Relaxed point defects in YBa2Cu3O6 (P4/mmm)

Each is one defect in a periodic cell, named by the atoms that it adds and removes. Nearby atoms may have rearranged, and its site needn't be the most stable one. Unless it was free, the lattice is the bulk crystal's, which may come from another functional.

One interstitial O atom (Ba8Cu12O25Y4), relaxed in r2SCAN+U with the lattice free:
49
Lattice="0 -7.6906 0 3.8791 -3.8453 -11.8243 15.5162 0 -23.6487" pbc="T T T"
O 17.433 -7.705 -30.936
O 17.433 -3.859 -30.936
Y 17.433 -5.779 -29.511
Y 17.433 -1.939 -29.511
O 15.492 -9.626 -28.116
O 15.492 -5.783 -28.116
Cu 15.487 -7.705 -27.906
Cu 15.498 -3.859 -27.903
Ba 13.554 -9.655 -25.967
Ba 13.554 -5.754 -25.967
O 15.338 -7.705 -25.433
O 15.517 -3.859 -25.435
Cu 15.492 -3.859 -23.629
O 11.769 -7.705 -21.824
O 11.591 -3.859 -21.822
Ba 13.554 -5.754 -21.29
Ba 13.554 -1.965 -21.29
Cu 11.621 -7.705 -19.351
Cu 11.61 -3.859 -19.354
O 9.675 -7.705 -19.199
O 9.675 -3.859 -19.164
O 11.616 -5.783 -19.141
O 11.616 -1.935 -19.141
Y 9.675 -9.63 -17.746
Y 9.675 -5.779 -17.746
O 7.737 -9.629 -16.291
O 9.675 -7.705 -16.321
O 7.737 -5.781 -16.291
O 9.675 -3.859 -16.321
Cu 7.731 -7.705 -16.079
Cu 7.742 -3.859 -16.082
Ba 5.796 -9.663 -14.038
Ba 5.796 -5.747 -14.038
O 7.712 -7.705 -13.611
O 7.89 -3.859 -13.609
Cu 3.908 -3.859 -11.804
O 5.796 -3.859 -11.804
Cu 7.683 -3.859 -11.804
Cu 7.736 -0.014 -11.804
O 3.879 -7.705 -9.998
O 3.701 -3.859 -10
Ba 5.796 -5.747 -9.571
Ba 5.796 -1.972 -9.571
Cu 3.861 -7.705 -7.53
Cu 3.85 -3.859 -7.527
O 3.854 -5.781 -7.317
O 3.854 -1.938 -7.317
O 1.917 -7.705 -4.409
O 1.917 -3.859 -4.444
